Relaxed point defects in SrSiAu2Se4 (C2221)

Each is one defect in a periodic cell, named by the atoms that it adds and removes. Nearby atoms may have rearranged, and its site needn't be the most stable one. Unless it was free, the lattice is the bulk crystal's, which may come from another functional.

Se in place of one Sr atom (Au12Se25Si6Sr5, charge -2), loosely relaxed in r2SCAN+rVV10:
48
Lattice="0 -10.778 0 0 0 -11.0839 10.1252 -5.389 0" pbc="T T T"
Se 4.451 -7.191 -10.912
Si 3.212 -5.235 -10.929
Se 4.727 -3.474 -10.922
Au 3.153 -9.953 -10.069
Au 9.894 -9.734 -9.933
Au 6.727 -4.485 -9.798
Se 8.792 -5.727 -9.29
Se 5.287 -10.781 -9.178
Se 1.919 -5.109 -9.063
Sr 6.693 -7.943 -8.307
Se 0.086 -7.999 -8.165
Sr 3.731 -2.605 -8.07
Se 1.668 -11.083 -7.575
Se 8.142 -10.644 -7.332
Se 4.737 -5.538 -7.262
Au 6.912 -4.416 -6.859
Au 3.562 -9.842 -6.609
Au 0.16 -4.444 -6.442
Se 9.119 -14.158 -6.31
Si 0.23 -10.781 -5.845
Se 8.872 -7.147 -5.723
Si 6.877 -10.649 -5.459
Se 5.56 -12.571 -5.416
Se 5.493 -8.811 -5.427
Se 2.238 -3.54 -5.443
Se 2.172 -7.302 -5.288
Si 3.496 -5.457 -5.318
Au 6.992 -6.114 -4.542
Au 3.478 -11.682 -4.36
Au 0.109 -6.417 -4.311
Se 1.283 -10.713 -3.777
Se 8.153 -10.812 -3.521
Se 4.895 -5.412 -3.477
Sr -0.001 -2.889 -3.022
Sr 6.513 -13.604 -2.596
Sr 3.241 -8.28 -2.555
Se 8.521 -5.352 -1.969
Se 5.266 -10.702 -1.905
Se 1.972 -5.29 -1.8
Au 3.178 -11.797 -1.245
Au 10.028 -11.721 -0.949
Au 6.5 -6.322 -0.937
Se 1.106 -1.974 -0.325
Se 1.198 -9.01 -0.146
Si 9.96 -5.46 -0.146
Se 7.917 -12.666 -0.038
Si 6.593 -10.822 -0.002
Se 7.878 -8.939 -0.01

Se in place of one Sr atom (Au12Se25Si6Sr5, charge -1, atomic moments summing to 0.6 μB), loosely relaxed in r2SCAN+rVV10:
48
Lattice="0 -10.778 0 0 0 -11.0839 10.1252 -5.389 0" pbc="T T T"
Se 4.462 -7.202 -10.907
Si 3.186 -5.279 -10.917
Se 4.66 -3.482 -10.905
Au 3.171 -9.943 -10.034
Au 9.899 -9.736 -9.951
Au 6.687 -4.453 -9.816
Se 8.803 -5.576 -9.259
Se 5.314 -10.782 -9.178
Se 1.874 -5.2 -9.048
Se 10.117 -13.577 -8.317
Sr 6.734 -7.962 -8.322
Sr 3.691 -2.623 -8.068
Se 1.697 -11.067 -7.531
Se 8.212 -10.724 -7.359
Se 4.759 -5.535 -7.281
Au 6.882 -4.381 -6.817
Au 3.606 -9.823 -6.596
Au 0.17 -4.433 -6.419
Se 9.12 -14.191 -6.289
Si 0.268 -10.786 -5.797
Se 8.895 -7.129 -5.737
Si 6.917 -10.706 -5.489
Se 5.587 -8.831 -5.477
Se 5.537 -12.582 -5.437
Se 2.249 -3.539 -5.409
Se 2.183 -7.309 -5.346
Si 3.511 -5.459 -5.335
Au 7 -6.142 -4.54
Au 3.485 -11.657 -4.348
Au 0.141 -6.434 -4.311
Se 1.289 -10.698 -3.73
Se 8.16 -10.875 -3.536
Se 4.896 -5.453 -3.485
Sr 10.075 -8.293 -2.984
Sr 6.421 -13.596 -2.584
Sr 3.209 -8.24 -2.551
Se 8.513 -5.334 -1.964
Se 5.26 -10.642 -1.915
Se 1.965 -5.283 -1.798
Au 3.188 -11.753 -1.227
Au 10.009 -11.71 -0.992
Au 6.501 -6.312 -0.926
Se 1.107 -1.928 -0.309
Si 9.957 -5.421 -0.152
Se 7.89 -12.639 -0.085
Si 6.589 -10.782 -0.019
Se 1.189 -8.962 -0.041
Se 7.906 -8.908 -0.042

Se in place of one Si atom (Au12Se25Si5Sr6, charge +2), loosely relaxed in r2SCAN+rVV10:
48
Lattice="0 -10.778 0 0 0 -11.0839 10.1252 -5.389 0" pbc="T T T"
Se 6.517 -10.488 -11.067
Se 7.714 -12.537 -10.982
Si 9.93 -5.324 -11.006
Se 1.048 -1.872 -10.871
Se 8.261 -8.809 -10.754
Au 6.524 -4.432 -10.181
Au 3.147 -9.72 -9.989
Au 0.105 -4.508 -9.737
Se 2.221 -5.596 -9.211
Se 8.614 -5.133 -9.127
Se 5.169 -10.448 -8.915
Sr 3.428 -2.516 -8.545
Sr 0.134 -7.861 -8.218
Sr 6.967 -7.73 -8.085
Se 5.016 -5.266 -7.503
Se 1.405 -10.876 -7.415
Se 8.178 -10.793 -7.416
Au 0.149 -4.299 -6.722
Au 3.527 -9.94 -6.588
Au 7.045 -4.403 -6.433
Se 2.184 -7.083 -5.754
Se 5.668 -12.679 -5.685
Si 3.623 -5.281 -5.661
Se 2.288 -3.386 -5.744
Si 0.165 -10.856 -5.469
Si 6.935 -10.76 -5.484
Se 5.535 -8.916 -5.546
Se 9.106 -14.292 -5.392
Se 8.871 -7.291 -5.423
Au 3.577 -12.005 -4.552
Au 0.197 -6.192 -4.586
Au 6.83 -6.395 -4.335
Se 1.499 -11.03 -3.592
Se 8.204 -10.829 -3.558
Se 4.704 -5.375 -3.642
Sr 3.269 -8.31 -2.977
Sr 6.735 -13.712 -2.813
Sr 10.004 -8.313 -2.59
Se 4.793 -11.11 -2.512
Se 1.747 -5.488 -1.945
Se 8.761 -5.317 -1.901
Au 6.691 -6.422 -1.224
Au 3.077 -11.825 -0.938
Au 9.84 -11.769 -0.869
Se 4.612 -7.384 -0.307
Se 4.531 -3.62 -0.271
Si 3.251 -5.532 -0.183
Se 1.16 -8.886 -0.047

Se in place of one Si atom (Au12Se25Si5Sr6, charge +1, atomic moments summing to 0.7 μB), relaxed in r2SCAN+rVV10:
48
Lattice="0 -10.778 0 0 0 -11.0839 10.1252 -5.389 0" pbc="T T T"
Se 6.505 -10.492 -11.081
Se 7.704 -12.553 -11.027
Si 9.917 -5.322 -11.003
Se 1.063 -1.851 -10.875
Se 8.289 -8.792 -10.779
Au 6.523 -4.434 -10.169
Au 3.109 -9.694 -9.966
Au 0.103 -4.518 -9.747
Se 2.223 -5.61 -9.213
Se 8.612 -5.138 -9.119
Se 5.093 -10.452 -8.84
Sr 3.392 -2.493 -8.566
Sr 0.092 -7.854 -8.247
Sr 6.962 -7.773 -8.099
Se 5.01 -5.327 -7.499
Se 1.403 -10.859 -7.398
Se 8.178 -10.786 -7.436
Au 0.164 -4.335 -6.748
Au 3.53 -9.896 -6.579
Au 7.021 -4.41 -6.442
Se 2.276 -3.415 -5.79
Se 5.661 -12.651 -5.673
Se 2.17 -7.141 -5.743
Si 3.582 -5.314 -5.685
Si 0.16 -10.834 -5.454
Si 6.951 -10.759 -5.494
Se 5.562 -8.902 -5.519
Se 9.077 -14.279 -5.42
Se 8.884 -7.283 -5.391
Au 0.202 -6.22 -4.558
Au 3.602 -11.922 -4.516
Au 6.834 -6.381 -4.325
Se 4.691 -5.361 -3.673
Se 1.512 -10.979 -3.59
Se 8.208 -10.841 -3.56
Sr 3.363 -8.348 -3.019
Sr 6.747 -13.717 -2.845
Sr 10.036 -8.306 -2.594
Se 4.906 -11.074 -2.375
Se 1.754 -5.494 -1.948
Se 8.754 -5.336 -1.897
Au 6.678 -6.435 -1.231
Au 3.091 -11.787 -0.93
Au 9.843 -11.776 -0.876
Se 4.61 -7.402 -0.31
Se 4.53 -3.641 -0.271
Si 3.25 -5.548 -0.183
Se 1.131 -8.875 -0.058

Se in place of one Au atom (Au11Se25Si6Sr6, charge +1), relaxed in r2SCAN+rVV10:
48
Lattice="0 -10.778 0 0 0 -11.0839 10.1252 -5.389 0" pbc="T T T"
Se 8.024 -12.683 -11.052
Si 6.741 -10.788 -11.076
Se 4.383 -7.313 -11.005
Si 3.224 -5.343 -11.043
Se 4.634 -3.51 -11.033
Se 3.307 -10.427 -10.204
Au 9.996 -9.719 -9.988
Au 6.656 -4.444 -9.932
Se 8.762 -5.473 -9.206
Se 5.476 -10.851 -9.146
Se 1.932 -5.292 -9.125
Sr 10.075 -13.269 -8.432
Sr 3.307 -2.444 -8.354
Sr 6.738 -7.84 -8.333
Se 4.816 -5.311 -7.451
Se 8.15 -10.856 -7.37
Se 1.487 -10.739 -7.413
Au 6.889 -4.285 -6.668
Au 0.087 -4.396 -6.56
Au 3.558 -9.908 -6.422
Se 8.88 -7.165 -5.694
Se 8.949 -14.18 -5.639
Si 0.102 -10.693 -5.591
Se 2.236 -7.188 -5.611
Se 2.175 -3.43 -5.582
Se 5.606 -8.9 -5.486
Si 3.538 -5.306 -5.529
Si 6.894 -10.807 -5.424
Se 5.438 -12.604 -5.311
Au 6.891 -6.279 -4.56
Au 0.236 -6.362 -4.455
Au 3.4 -11.655 -4.166
Se 8.264 -10.888 -3.551
Se 1.235 -10.663 -3.571
Se 4.822 -5.396 -3.603
Sr 10.106 -8.325 -2.991
Sr 3.354 -8.187 -2.781
Sr 6.77 -13.749 -2.705
Se 8.483 -5.545 -1.973
Se 5.488 -10.737 -1.93
Se 1.958 -5.307 -1.892
Au 3.283 -11.667 -1.281
Au 10.099 -11.799 -0.975
Au 6.439 -6.432 -0.948
Se 1.15 -1.905 -0.299
Se 1.079 -8.959 -0.1
Si 9.894 -5.423 -0.135
Se 7.997 -8.887 -0.039

Se in place of one Au atom (Au11Se25Si6Sr6, charge +3), loosely relaxed in r2SCAN+rVV10:
48
Lattice="0 -10.778 0 0 0 -11.0839 10.1252 -5.389 0" pbc="T T T"
Se 7.886 -12.76 -11.083
Si 3.186 -5.417 -11.063
Se 4.409 -7.348 -10.969
Se 0.97 -1.754 -10.959
Au 9.981 -9.722 -10.409
Au 6.42 -4.273 -10.072
Se 3.589 -10.192 -9.231
Se 1.813 -5.261 -9.201
Se 8.527 -5.149 -9.163
Se 5.817 -10.932 -9.138
Sr 6.823 -7.807 -8.536
Sr 3.324 -2.541 -8.296
Sr 0.145 -7.924 -8.215
Se 8.491 -10.711 -7.474
Se 4.82 -5.401 -7.444
Se 1.295 -10.86 -7.293
Au 3.493 -9.816 -6.657
Au 6.848 -4.384 -6.465
Au 0.361 -4.362 -6.422
Se 5.665 -8.854 -5.773
Se 5.562 -12.498 -5.73
Si 7.05 -10.723 -5.655
Se 2.187 -7.276 -5.559
Se 8.941 -7.287 -5.62
Si 3.603 -5.435 -5.497
Se 8.903 -14.254 -5.421
Si 0.056 -10.771 -5.38
Se 2.395 -3.489 -5.362
Au 3.576 -11.578 -4.58
Au 6.872 -6.566 -4.558
Au 0.134 -6.434 -4.432
Se 8.16 -10.799 -3.639
Se 4.875 -5.539 -3.576
Se 1.467 -10.83 -3.542
Sr 6.683 -13.709 -2.874
Sr 3.421 -8.283 -2.779
Sr 0.082 -2.951 -2.846
Se 8.456 -5.488 -1.968
Se 5.11 -10.861 -1.862
Se 1.907 -5.543 -1.902
Au 6.427 -6.444 -0.938
Au 10.096 -12.048 -0.814
Au 3.016 -11.292 -0.646
Se 7.957 -8.938 -0.429
Si 6.677 -10.817 -0.198
Se 1.08 -8.948 -0.215
Si 9.701 -5.313 -0.052
Se 4.404 -3.485 -0.128

Se in place of one Au atom (Au11Se25Si6Sr6, charge -1), relaxed in r2SCAN+rVV10:
48
Lattice="0 -10.778 0 0 0 -11.0839 10.1252 -5.389 0" pbc="T T T"
Se 1.106 -8.881 -11.071
Au 9.979 -9.821 -10.012
Au 6.587 -4.408 -9.971
Se 3.389 -10.054 -9.752
Se 8.678 -5.386 -9.168
Se 1.98 -5.299 -9.189
Se 5.58 -10.915 -9.14
Sr 3.183 -2.251 -8.57
Sr 6.804 -7.945 -8.361
Sr 0.107 -7.93 -8.268
Se 4.869 -5.499 -7.487
Se 8.292 -10.859 -7.416
Se 1.379 -10.761 -7.303
Au 0.206 -4.405 -6.587
Au 6.884 -4.435 -6.591
Au 3.522 -9.816 -6.517
Se 2.298 -3.433 -5.715
Se 5.505 -12.614 -5.55
Se 5.631 -8.905 -5.618
Se 2.178 -7.217 -5.566
Si 3.547 -5.359 -5.612
Se 8.902 -14.267 -5.51
Si 6.917 -10.801 -5.55
Se 8.863 -7.267 -5.51
Si 0.069 -10.781 -5.441
Au 6.855 -6.38 -4.404
Au 0.196 -6.328 -4.414
Au 3.527 -11.726 -4.341
Se 8.177 -10.859 -3.609
Se 4.757 -5.416 -3.641
Se 1.368 -10.872 -3.531
Sr 6.69 -13.708 -2.817
Sr 9.986 -8.312 -2.757
Sr 3.191 -8.307 -2.718
Se 5.316 -10.747 -1.934
Se 8.605 -5.395 -1.945
Se 1.936 -5.254 -1.941
Au 10.07 -11.796 -1.113
Au 6.515 -6.325 -1.1
Au 3.23 -11.614 -0.977
Se 7.99 -12.669 -0.107
Si 6.677 -10.794 -0.078
Se 7.991 -8.911 -0.069
Se 4.48 -7.24 -0.08
Se 1.094 -1.843 -0.136
Si 3.242 -5.324 -0.04
Si 9.921 -5.332 -0.035
Se 4.615 -3.476 -0.037

Se in place of one Au atom (Au11Se25Si6Sr6, charge +2, atomic moments summing to 0.7 μB), relaxed in r2SCAN+rVV10:
48
Lattice="0 -10.778 0 0 0 -11.0839 10.1252 -5.389 0" pbc="T T T"
Se 4.448 -7.317 -10.989
Si 3.194 -5.399 -11.018
Se 1.01 -1.769 -11.019
Au 9.953 -9.861 -10.228
Au 6.49 -4.297 -9.97
Se 3.577 -10.285 -9.337
Se 5.83 -10.99 -9.18
Se 8.595 -5.218 -9.15
Se 1.847 -5.347 -9.14
Sr 6.772 -7.808 -8.622
Sr 3.235 -2.573 -8.3
Sr 0.089 -7.932 -8.239
Se 8.467 -10.74 -7.476
Se 4.805 -5.404 -7.394
Se 1.298 -10.868 -7.319
Au 3.51 -9.861 -6.748
Au 0.331 -4.379 -6.413
Au 6.835 -4.383 -6.441
Se 5.643 -8.84 -5.875
Se 5.521 -12.491 -5.739
Si 7.002 -10.708 -5.685
Se 8.951 -7.263 -5.609
Se 2.152 -7.275 -5.478
Se 8.907 -14.249 -5.435
Si 0.076 -10.756 -5.392
Si 3.572 -5.44 -5.449
Se 2.361 -3.486 -5.341
Au 3.56 -11.532 -4.574
Au 6.88 -6.57 -4.53
Au 0.102 -6.399 -4.36
Se 8.097 -10.756 -3.662
Se 1.446 -10.824 -3.526
Se 4.875 -5.587 -3.548
Sr 6.696 -13.724 -2.947
Sr 0.031 -2.928 -2.812
Sr 3.213 -8.253 -2.641
Se 5.12 -10.761 -1.901
Se 1.963 -5.384 -1.886
Se 8.516 -5.425 -1.942
Au 10.101 -11.983 -1.078
Au 6.482 -6.388 -0.946
Au 3.101 -11.493 -0.736
Se 8.023 -8.947 -0.347
Se 7.911 -12.734 -0.213
Si 6.696 -10.8 -0.234
Se 1.102 -8.865 -0.062
Si 9.808 -5.276 -0.038
Se 4.469 -3.499 -0.012

Sr in place of one Se atom (Au12Se23Si6Sr7, charge +2), relaxed in r2SCAN+rVV10:
48
Lattice="0 -10.778 0 0 0 -11.0839 10.1252 -5.389 0" pbc="T T T"
Si 6.472 -10.468 -11.032
Se 8.055 -8.793 -11.047
Se 4.418 -3.535 -11
Se 7.683 -12.459 -10.93
Au 6.525 -4.555 -10.188
Au 9.96 -9.96 -10.008
Au 4.861 -10.143 -9.334
Se 8.709 -5.228 -9.321
Se 1.932 -5.602 -9.2
Sr 2.136 -2.696 -8.609
Sr 6.036 -12.862 -8.359
Sr 0.111 -7.922 -8.448
Sr 6.818 -7.648 -8.356
Se 1.487 -10.654 -7.582
Se 4.803 -5.151 -7.484
Se 8.141 -10.745 -7.413
Au 3.708 -9.895 -6.835
Au 0.126 -4.385 -6.56
Au 6.939 -4.398 -6.531
Se 8.997 -14.135 -5.699
Si 0.142 -10.64 -5.668
Se 5.615 -8.809 -5.658
Se 2.194 -7.172 -5.669
Se 8.886 -7.11 -5.723
Si 3.519 -5.293 -5.56
Se 2.174 -3.413 -5.557
Si 6.959 -10.67 -5.42
Se 5.55 -12.504 -5.323
Au 3.477 -11.536 -4.461
Au 0.212 -6.327 -4.457
Au 6.876 -6.341 -4.491
Se 1.344 -10.667 -3.722
Se 4.78 -5.387 -3.622
Se 8.27 -10.771 -3.527
Sr 10.118 -8.223 -2.978
Sr 3.213 -8.187 -2.828
Sr 6.506 -13.576 -2.529
Se 8.503 -5.307 -2.049
Se 5.283 -10.541 -1.926
Se 1.733 -5.39 -1.866
Au 6.515 -6.471 -1.165
Au 3.231 -11.477 -1.011
Au 10.024 -12.206 -0.765
Se 1.116 -1.755 -0.307
Si 9.908 -16.037 -0.214
Se 1.278 -8.952 -0.157
Se 4.47 -7.352 -0.072
Si 3.145 -5.475 -0.069

Sr in place of one Se atom (Au12Se23Si6Sr7, charge +4), relaxed in r2SCAN+rVV10:
48
Lattice="0 -10.778 0 0 0 -11.0839 10.1252 -5.389 0" pbc="T T T"
Si 6.566 -10.766 -11.082
Se 7.864 -12.679 -11.022
Si 3.259 -5.535 -11.047
Se 4.423 -7.513 -10.913
Au 6.562 -4.44 -10.153
Au 0.078 -4.525 -9.763
Au 3.106 -9.969 -9.362
Se 8.692 -5.389 -9.393
Se 5.503 -10.63 -9.114
Se 2.175 -5.449 -9.03
Sr 3.581 -2.485 -8.398
Sr 6.786 -7.745 -8.322
Sr 0.188 -7.549 -7.858
Se 1.395 -10.682 -7.48
Se 4.989 -5.244 -7.468
Se 8.24 -10.67 -7.401
Au 3.441 -9.609 -6.564
Au 0.193 -4.24 -6.621
Au 6.992 -4.166 -6.572
Se 5.599 -8.712 -5.682
Se 8.986 -7.079 -5.692
Se 2.31 -3.311 -5.704
Se 5.496 -12.423 -5.581
Si 3.619 -5.197 -5.589
Si 0.098 -10.567 -5.502
Si 6.905 -10.608 -5.524
Se 2.215 -7.031 -5.461
Se 8.957 -14.071 -5.372
Au 6.877 -6.297 -4.645
Au 3.543 -11.515 -4.424
Au 0.142 -6.127 -4.428
Se 4.885 -5.2 -3.665
Se 1.437 -10.614 -3.579
Se 8.131 -10.627 -3.572
Sr 3.964 -8.103 -3.054
Sr 0.387 -3.019 -3.142
Sr 6.675 -13.528 -2.865
Se 8.457 -5.894 -2.152
Se 1.957 -5.75 -1.854
Se 5.196 -10.753 -1.816
Au 6.374 -6.612 -1.007
Au 9.981 -11.873 -0.865
Sr 0.592 -9.447 -0.787
Au 3.077 -11.433 -0.702
Se 4.528 -3.615 -0.17
Se 8.39 -9.085 -0.084
Si 9.001 -6.763 -0.113
Se 1.135 -2.062 -0.097

Sr in place of one Se atom (Au12Se23Si6Sr7, charge +1, atomic moments summing to 0.6 μB), loosely relaxed in r2SCAN+rVV10:
48
Lattice="0 -10.778 0 0 0 -11.0839 10.1252 -5.389 0" pbc="T T T"
Se 7.728 -12.458 -10.988
Se 4.444 -3.526 -11.038
Au 6.528 -4.559 -10.191
Au 10.005 -9.901 -9.991
Au 4.832 -10.329 -9.538
Se 8.678 -5.251 -9.27
Se 1.967 -5.53 -9.185
Sr 2.241 -2.551 -8.594
Sr 6.093 -12.848 -8.36
Sr 0.169 -7.915 -8.379
Sr 6.681 -7.796 -8.375
Se 1.381 -10.651 -7.46
Se 4.809 -5.166 -7.491
Se 8.084 -10.687 -7.398
Au 3.854 -10.232 -7.051
Au 0.097 -4.337 -6.62
Au 6.918 -4.42 -6.498
Se 2.199 -7.169 -5.693
Se 8.936 -14.125 -5.615
Si 0.068 -10.648 -5.586
Se 5.504 -8.83 -5.569
Se 8.807 -7.118 -5.623
Si 3.488 -5.271 -5.587
Se 2.14 -3.395 -5.594
Si 6.904 -10.623 -5.39
Se 5.545 -12.502 -5.316
Au 3.448 -11.538 -4.485
Au 0.222 -6.292 -4.507
Au 6.793 -6.341 -4.417
Se 1.329 -10.68 -3.671
Se 4.705 -5.326 -3.622
Se 8.287 -10.768 -3.54
Sr 3.265 -8.212 -2.882
Sr 10.098 -8.214 -2.924
Sr 6.577 -13.589 -2.58
Se 5.33 -10.559 -2.014
Se 8.527 -5.304 -1.998
Se 1.745 -5.385 -1.872
Au 6.512 -6.471 -1.176
Au 3.293 -11.421 -0.971
Au 10.063 -12.167 -0.762
Se 1.164 -1.72 -0.287
Si 9.918 -16.026 -0.145
Se 1.288 -8.944 -0.089
Se 4.462 -7.356 -0.09
Si 3.159 -5.457 -0.075
Si 6.55 -10.451 -0.042
Se 8.128 -8.762 -0.011

Sr in place of one Se atom (Au12Se23Si6Sr7, charge +3, atomic moments summing to 0.5 μB), relaxed in r2SCAN+rVV10:
48
Lattice="0 -10.778 0 0 0 -11.0839 10.1252 -5.389 0" pbc="T T T"
Si 3.264 -5.544 -11.051
Se 7.841 -12.699 -10.99
Si 6.495 -10.804 -11.027
Se 4.465 -7.507 -10.965
Au 6.567 -4.485 -10.146
Au 0.069 -4.553 -9.772
Au 2.949 -9.61 -9.574
Se 8.684 -5.453 -9.362
Se 5.358 -10.648 -9.108
Se 2.19 -5.43 -9.033
Sr 6.728 -7.803 -8.37
Sr 3.48 -2.412 -8.445
Sr 0.285 -7.616 -7.897
Se 5.005 -5.204 -7.469
Se 1.402 -10.667 -7.435
Se 8.251 -10.708 -7.423
Au 3.48 -9.621 -6.639
Au 0.183 -4.237 -6.641
Au 7.025 -4.171 -6.551
Se 5.613 -8.721 -5.694
Se 2.296 -3.287 -5.728
Se 5.518 -12.428 -5.58
Se 8.952 -7.086 -5.616
Si 3.618 -5.166 -5.603
Si 0.149 -10.617 -5.463
Si 6.929 -10.619 -5.544
Se 2.235 -7.011 -5.457
Se 9.01 -14.1 -5.371
Au 6.852 -6.261 -4.583
Au 3.574 -11.488 -4.431
Au 0.155 -6.114 -4.437
Se 4.842 -5.169 -3.65
Se 8.142 -10.624 -3.578
Se 1.485 -10.604 -3.53
Sr 3.959 -8.136 -3.057
Sr 0.414 -3.014 -3.134
Sr 6.736 -13.537 -2.884
Se 8.539 -5.892 -2.123
Se 5.198 -10.811 -1.82
Se 1.934 -5.769 -1.843
Au 6.406 -6.583 -1.065
Au 9.948 -11.88 -0.854
Au 3.076 -11.426 -0.673
Sr 0.614 -9.441 -0.68
Se 4.537 -3.629 -0.16
Si 9.031 -6.802 -0.092
Se 1.132 -2.105 -0.105
Se 8.329 -9.111 -0.043

Sr in place of one Au atom (Au11Se24Si6Sr7, charge +1), relaxed in r2SCAN+rVV10:
48
Lattice="0 -10.778 0 0 0 -11.0839 10.1252 -5.389 0" pbc="T T T"
Se 4.421 -7.264 -11.025
Si 3.176 -5.328 -10.982
Se 4.611 -3.534 -11.006
Au 9.948 -9.838 -9.996
Au 6.625 -4.427 -9.912
Sr 3.147 -9.657 -9.723
Se 8.767 -5.391 -9.232
Se 5.622 -11.063 -9.091
Se 1.882 -5.387 -9.082
Sr 9.539 -13.126 -8.76
Sr 6.991 -7.907 -8.269
Sr 3.684 -2.732 -8.108
Se 1.612 -11.004 -7.467
Se 8.362 -10.645 -7.327
Se 4.828 -5.575 -7.345
Au 6.886 -4.396 -6.683
Au 3.578 -9.846 -6.553
Au 0.305 -4.385 -6.354
Se 9.021 -14.204 -5.854
Si 0.166 -10.72 -5.681
Se 8.972 -7.195 -5.708
Se 5.609 -8.839 -5.597
Se 5.516 -12.562 -5.516
Si 6.921 -10.72 -5.519
Se 2.111 -7.266 -5.502
Si 3.565 -5.497 -5.405
Se 2.395 -3.53 -5.383
Au 6.992 -6.343 -4.548
Au 3.519 -11.658 -4.327
Au 0.124 -6.397 -4.302
Se 1.329 -10.754 -3.685
Se 8.108 -10.817 -3.559
Se 4.91 -5.574 -3.529
Sr 6.699 -13.788 -2.921
Sr 10.051 -8.308 -2.852
Sr 3.157 -8.223 -2.742
Se 8.506 -5.542 -2.005
Se 2.02 -5.192 -1.869
Se 5.2 -10.534 -1.826
Au 10.03 -11.631 -1.239
Au 3.193 -11.68 -1.093
Au 6.516 -6.448 -0.931
Se 7.912 -12.64 -0.363
Se 0.89 -8.819 -0.322
Si 9.887 -5.382 -0.163
Se 1.162 -1.816 -0.076
Si 6.6 -10.803 -0.009
Se 7.954 -8.944 -0.023

Si in place of one Se atom (Au12Se23Si7Sr6, charge -2), loosely relaxed in r2SCAN+rVV10:
48
Lattice="0 -10.778 0 0 0 -11.0839 10.1252 -5.389 0" pbc="T T T"
Si 1.414 -9.194 -11.009
Se 7.958 -9.087 -11.044
Si 9.959 -5.482 -10.891
Se 1.019 -2.021 -10.89
Au 6.459 -4.369 -10.158
Au 10.03 -10.018 -10.017
Au 3.176 -9.576 -9.47
Se 2.115 -5.371 -9.255
Se 5.405 -10.803 -9.141
Se 8.462 -5.331 -9.102
Sr 3.278 -2.368 -8.675
Sr 0.06 -7.982 -8.344
Sr 6.833 -8.002 -8.317
Se 4.997 -5.402 -7.565
Se 8.26 -10.83 -7.402
Se 1.304 -10.863 -7.348
Au 0.192 -4.314 -6.729
Au 3.473 -9.866 -6.595
Au 6.983 -4.44 -6.484
Se 2.323 -3.4 -5.896
Se 2.17 -7.15 -5.836
Si 3.571 -5.315 -5.772
Se 5.608 -12.627 -5.555
Se 5.584 -8.939 -5.582
Si 6.964 -10.789 -5.477
Se 9.021 -14.326 -5.407
Se 8.793 -7.319 -5.362
Si 0.1 -0.12 -5.398
Au 0.258 -6.247 -4.575
Au 3.571 -11.768 -4.475
Au 6.779 -6.354 -4.28
Se 4.629 -5.32 -3.723
Se 8.288 -10.86 -3.568
Se 1.472 -10.928 -3.543
Sr 2.999 -8.03 -2.938
Sr 6.755 -13.741 -2.754
Sr 9.86 -8.208 -2.496
Se 5.349 -10.927 -1.988
Se 1.673 -5.237 -1.954
Se 8.735 -5.34 -1.801
Au 6.602 -6.363 -1.202
Au 3.082 -10.418 -1.071
Au 0.512 -7.151 -0.533
Se 4.485 -7.24 -0.309
Se 4.504 -3.461 -0.281
Si 3.185 -5.341 -0.221
Si 6.566 -10.93 -0.057
Se 7.933 -12.73 -0.034

Si in place of one Se atom (Au12Se23Si7Sr6, charge -1, atomic moments summing to 0.6 μB), loosely relaxed in r2SCAN+rVV10:
48
Lattice="0 -10.778 0 0 0 -11.0839 10.1252 -5.389 0" pbc="T T T"
Se 1.153 -1.879 -10.983
Si 9.92 -5.393 -10.929
Au 10.018 -9.933 -10.113
Au 6.474 -4.333 -10.138
Au 3.133 -9.482 -9.52
Se 2.046 -5.347 -9.271
Se 5.393 -10.705 -9.165
Se 8.494 -5.269 -9.104
Sr 3.417 -2.44 -8.533
Sr 0.177 -7.954 -8.286
Sr 6.868 -7.943 -8.323
Se 4.93 -5.437 -7.531
Se 1.336 -10.919 -7.38
Se 8.266 -10.839 -7.428
Au 0.194 -4.381 -6.663
Au 3.461 -9.876 -6.629
Au 6.94 -4.468 -6.499
Se 2.305 -3.457 -5.788
Se 2.146 -7.203 -5.684
Si 3.555 -5.37 -5.687
Se 5.572 -12.642 -5.587
Se 5.57 -8.933 -5.641
Se 9.002 -14.331 -5.474
Si 6.936 -10.798 -5.531
Se 8.842 -7.306 -5.401
Si 0.122 -0.093 -5.433
Au 3.572 -11.748 -4.472
Au 0.189 -6.292 -4.48
Au 6.823 -6.383 -4.309
Se 4.683 -5.388 -3.673
Se 1.472 -10.905 -3.554
Se 8.191 -10.849 -3.579
Sr 3.234 -8.223 -2.873
Sr 6.707 -13.719 -2.775
Sr 9.922 -8.246 -2.575
Se 1.733 -5.263 -1.975
Se 5.219 -10.728 -1.933
Se 8.711 -5.346 -1.838
Au 6.585 -6.349 -1.181
Au 2.943 -10.993 -0.873
Au 0.417 -7.166 -0.684
Se 4.497 -7.233 -0.222
Si 3.185 -5.342 -0.206
Se 4.503 -3.45 -0.239
Se 7.913 -12.638 -0.097
Si 6.568 -10.793 -0.063
Si 1.426 -9.146 -0.006
Se 7.984 -8.963 -0.027
